Relaxed structures from a DFT study of TiSi2 (Fddd); C54 structure, axes b < a < c, in compression along [010]

They can include metastable forms, forms that only their symmetry keeps from distorting, and reference structures, such as a clean host or a free molecule. Many lattices were held, and may come from another functional.

The crystal (TiSi2), relaxed in r2SCAN with its compressive strain held at 0.8% and its other strains free:
{"group": "Fddd", "origin": 2, "cell": {"a": 4.743, "b": 8.239, "c": 8.527}, "sites": [["Si", "16f", 0.125, 0.2875, 0.125], ["Ti", "8b", 0.125, 0.125, 0.625]]}

The crystal (TiSi2), relaxed in r2SCAN with its compressive strain held at 2% and its other strains free:
{"group": "Fddd", "origin": 2, "cell": {"a": 4.686, "b": 8.246, "c": 8.545}, "sites": [["Si", "16f", 0.125, 0.2872, 0.125], ["Ti", "8b", 0.125, 0.125, 0.625]]}

The crystal (TiSi2), relaxed in r2SCAN with its compressive strain held at 4% and its other strains free:
{"group": "Fddd", "origin": 2, "cell": {"a": 4.59, "b": 8.264, "c": 8.579}, "sites": [["Si", "16f", 0.125, 0.287, 0.125], ["Ti", "8b", 0.125, 0.125, 0.625]]}

The crystal (TiSi2), relaxed in r2SCAN with its compressive strain held at 6% and its other strains free:
{"group": "Fddd", "origin": 2, "cell": {"a": 4.495, "b": 8.289, "c": 8.616}, "sites": [["Si", "16f", 0.125, 0.287, 0.125], ["Ti", "8b", 0.125, 0.125, 0.625]]}

The crystal (TiSi2), relaxed in r2SCAN with its compressive strain held at 8% and its other strains free:
{"group": "Fddd", "origin": 2, "cell": {"a": 4.399, "b": 8.322, "c": 8.66}, "sites": [["Si", "16f", 0.125, 0.2876, 0.125], ["Ti", "8b", 0.125, 0.125, 0.625]]}

The crystal (TiSi2), relaxed in r2SCAN with its compressive strain held at 10% and its other strains free:
{"group": "Fddd", "origin": 2, "cell": {"a": 4.303, "b": 8.37, "c": 8.706}, "sites": [["Si", "16f", 0.125, 0.2885, 0.125], ["Ti", "8b", 0.125, 0.125, 0.625]]}

The crystal (TiSi2), relaxed in r2SCAN with its compressive strain held at 12% and its other strains free:
{"group": "Fddd", "origin": 2, "cell": {"a": 4.208, "b": 8.437, "c": 8.759}, "sites": [["Si", "16f", 0.125, 0.2898, 0.125], ["Ti", "8b", 0.125, 0.125, 0.625]]}

The crystal (TiSi2), relaxed in r2SCAN with its compressive strain held at 14% and its other strains free:
{"group": "Fddd", "origin": 2, "cell": {"a": 4.112, "b": 8.533, "c": 8.83}, "sites": [["Si", "16f", 0.125, 0.2913, 0.125], ["Ti", "8b", 0.125, 0.125, 0.625]]}

The crystal (TiSi2), relaxed in r2SCAN with its compressive strain held at 16% and its other strains free:
{"group": "Fddd", "origin": 2, "cell": {"a": 4.016, "b": 8.703, "c": 8.973}, "sites": [["Si", "16f", 0.125, 0.2935, 0.125], ["Ti", "8b", 0.125, 0.125, 0.625]]}

The crystal (TiSi2), relaxed in r2SCAN with its compressive strain held at 14.6% and its other strains free:
{"group": "Fddd", "origin": 2, "cell": {"a": 4.083, "b": 8.579, "c": 8.869}, "sites": [["Si", "16f", 0.125, 0.2918, 0.125], ["Ti", "8b", 0.125, 0.125, 0.625]]}

The crystal (TiSi2), relaxed in r2SCAN with its compressive strain held at 15.65% and its other strains free:
{"group": "Fddd", "origin": 2, "cell": {"a": 4.033, "b": 8.66, "c": 8.932}, "sites": [["Si", "16f", 0.125, 0.2929, 0.125], ["Ti", "8b", 0.125, 0.125, 0.625]]}

The crystal (TiSi2), relaxed in r2SCAN with its compressive strain held at 15.3% and its other strains free:
{"group": "Fddd", "origin": 2, "cell": {"a": 4.05, "b": 8.628, "c": 8.909}, "sites": [["Si", "16f", 0.125, 0.2924, 0.125], ["Ti", "8b", 0.125, 0.125, 0.625]]}

The crystal (TiSi2), relaxed in PBEsol with its compressive strain held at 0.8% and its other strains free:
{"group": "Fddd", "origin": 2, "cell": {"a": 4.726, "b": 8.191, "c": 8.512}, "sites": [["Si", "16f", 0.125, 0.2887, 0.125], ["Ti", "8b", 0.125, 0.125, 0.625]]}

The crystal (TiSi2), relaxed in PBEsol with its compressive strain held at 2% and its other strains free:
{"group": "Fddd", "origin": 2, "cell": {"a": 4.669, "b": 8.201, "c": 8.532}, "sites": [["Si", "16f", 0.125, 0.2885, 0.125], ["Ti", "8b", 0.125, 0.125, 0.625]]}

The crystal (TiSi2), relaxed in PBEsol with its compressive strain held at 4% and its other strains free:
{"group": "Fddd", "origin": 2, "cell": {"a": 4.573, "b": 8.222, "c": 8.567}, "sites": [["Si", "16f", 0.125, 0.2882, 0.125], ["Ti", "8b", 0.125, 0.125, 0.625]]}

The crystal (TiSi2), relaxed in PBEsol with its compressive strain held at 6% and its other strains free:
{"group": "Fddd", "origin": 2, "cell": {"a": 4.478, "b": 8.251, "c": 8.603}, "sites": [["Si", "16f", 0.125, 0.2882, 0.125], ["Ti", "8b", 0.125, 0.125, 0.625]]}

The crystal (TiSi2), relaxed in PBEsol with its compressive strain held at 8% and its other strains free:
{"group": "Fddd", "origin": 2, "cell": {"a": 4.383, "b": 8.29, "c": 8.647}, "sites": [["Si", "16f", 0.125, 0.2887, 0.125], ["Ti", "8b", 0.125, 0.125, 0.625]]}

The crystal (TiSi2), relaxed in PBEsol with its compressive strain held at 10% and its other strains free:
{"group": "Fddd", "origin": 2, "cell": {"a": 4.288, "b": 8.344, "c": 8.694}, "sites": [["Si", "16f", 0.125, 0.2896, 0.125], ["Ti", "8b", 0.125, 0.125, 0.625]]}

The crystal (TiSi2), relaxed in PBEsol with its compressive strain held at 12% and its other strains free:
{"group": "Fddd", "origin": 2, "cell": {"a": 4.192, "b": 8.415, "c": 8.747}, "sites": [["Si", "16f", 0.125, 0.2907, 0.125], ["Ti", "8b", 0.125, 0.125, 0.625]]}

The crystal (TiSi2), relaxed in PBEsol with its compressive strain held at 14% and its other strains free:
{"group": "Fddd", "origin": 2, "cell": {"a": 4.097, "b": 8.514, "c": 8.819}, "sites": [["Si", "16f", 0.125, 0.2918, 0.125], ["Ti", "8b", 0.125, 0.125, 0.625]]}

The crystal (TiSi2), relaxed in PBEsol with its compressive strain held at 16% and its other strains free:
{"group": "Fddd", "origin": 2, "cell": {"a": 4.002, "b": 8.687, "c": 8.956}, "sites": [["Si", "16f", 0.125, 0.2936, 0.125], ["Ti", "8b", 0.125, 0.125, 0.625]]}

The crystal (TiSi2), relaxed in PBEsol with its compressive strain held at 14.56% and its other strains free:
{"group": "Fddd", "origin": 2, "cell": {"a": 4.07, "b": 8.556, "c": 8.853}, "sites": [["Si", "16f", 0.125, 0.2921, 0.125], ["Ti", "8b", 0.125, 0.125, 0.625]]}

The crystal (TiSi2), relaxed in PBEsol with its compressive strain held at 15.28% and its other strains free:
{"group": "Fddd", "origin": 2, "cell": {"a": 4.036, "b": 8.612, "c": 8.895}, "sites": [["Si", "16f", 0.125, 0.2927, 0.125], ["Ti", "8b", 0.125, 0.125, 0.625]]}

The crystal (TiSi2), relaxed in RPBE with its compressive strain held at 0.8% and its other strains free:
{"group": "Fddd", "origin": 2, "cell": {"a": 4.795, "b": 8.325, "c": 8.614}, "sites": [["Si", "16f", 0.125, 0.2875, 0.125], ["Ti", "8b", 0.125, 0.125, 0.625]]}

The crystal (TiSi2), relaxed in RPBE with its compressive strain held at 2% and its other strains free:
{"group": "Fddd", "origin": 2, "cell": {"a": 4.737, "b": 8.334, "c": 8.634}, "sites": [["Si", "16f", 0.125, 0.2873, 0.125], ["Ti", "8b", 0.125, 0.125, 0.625]]}

The crystal (TiSi2), relaxed in RPBE with its compressive strain held at 4% and its other strains free:
{"group": "Fddd", "origin": 2, "cell": {"a": 4.64, "b": 8.355, "c": 8.67}, "sites": [["Si", "16f", 0.125, 0.2868, 0.125], ["Ti", "8b", 0.125, 0.125, 0.625]]}

The crystal (TiSi2), relaxed in RPBE with its compressive strain held at 6% and its other strains free:
{"group": "Fddd", "origin": 2, "cell": {"a": 4.544, "b": 8.377, "c": 8.708}, "sites": [["Si", "16f", 0.125, 0.2867, 0.125], ["Ti", "8b", 0.125, 0.125, 0.625]]}

The crystal (TiSi2), relaxed in RPBE with its compressive strain held at 8% and its other strains free:
{"group": "Fddd", "origin": 2, "cell": {"a": 4.447, "b": 8.415, "c": 8.752}, "sites": [["Si", "16f", 0.125, 0.2873, 0.125], ["Ti", "8b", 0.125, 0.125, 0.625]]}

The crystal (TiSi2), relaxed in RPBE with its compressive strain held at 10% and its other strains free:
{"group": "Fddd", "origin": 2, "cell": {"a": 4.35, "b": 8.47, "c": 8.799}, "sites": [["Si", "16f", 0.125, 0.2884, 0.125], ["Ti", "8b", 0.125, 0.125, 0.625]]}

The crystal (TiSi2), relaxed in RPBE with its compressive strain held at 12% and its other strains free:
{"group": "Fddd", "origin": 2, "cell": {"a": 4.254, "b": 8.539, "c": 8.852}, "sites": [["Si", "16f", 0.125, 0.2896, 0.125], ["Ti", "8b", 0.125, 0.125, 0.625]]}

The crystal (TiSi2), relaxed in RPBE with its compressive strain held at 14% and its other strains free:
{"group": "Fddd", "origin": 2, "cell": {"a": 4.157, "b": 8.638, "c": 8.926}, "sites": [["Si", "16f", 0.125, 0.2911, 0.125], ["Ti", "8b", 0.125, 0.125, 0.625]]}

The crystal (TiSi2), relaxed in RPBE with its compressive strain held at 16% and its other strains free:
{"group": "Fddd", "origin": 2, "cell": {"a": 4.06, "b": 8.816, "c": 9.068}, "sites": [["Si", "16f", 0.125, 0.2933, 0.125], ["Ti", "8b", 0.125, 0.125, 0.625]]}

The crystal (TiSi2), relaxed in RPBE with its compressive strain held at 14.6% and its other strains free:
{"group": "Fddd", "origin": 2, "cell": {"a": 4.128, "b": 8.681, "c": 8.961}, "sites": [["Si", "16f", 0.125, 0.2916, 0.125], ["Ti", "8b", 0.125, 0.125, 0.625]]}

The crystal (TiSi2), relaxed in RPBE with its compressive strain held at 15.65% and its other strains free:
{"group": "Fddd", "origin": 2, "cell": {"a": 4.077, "b": 8.768, "c": 9.033}, "sites": [["Si", "16f", 0.125, 0.2928, 0.125], ["Ti", "8b", 0.125, 0.125, 0.625]]}

The crystal (TiSi2), relaxed in RPBE with its compressive strain held at 14.97% and its other strains free:
{"group": "Fddd", "origin": 2, "cell": {"a": 4.11, "b": 8.71, "c": 8.986}, "sites": [["Si", "16f", 0.125, 0.292, 0.125], ["Ti", "8b", 0.125, 0.125, 0.625]]}

The crystal (TiSi2), relaxed in RPBE with its compressive strain held at 15.3% and its other strains free:
{"group": "Fddd", "origin": 2, "cell": {"a": 4.094, "b": 8.74, "c": 9.013}, "sites": [["Si", "16f", 0.125, 0.2924, 0.125], ["Ti", "8b", 0.125, 0.125, 0.625]]}
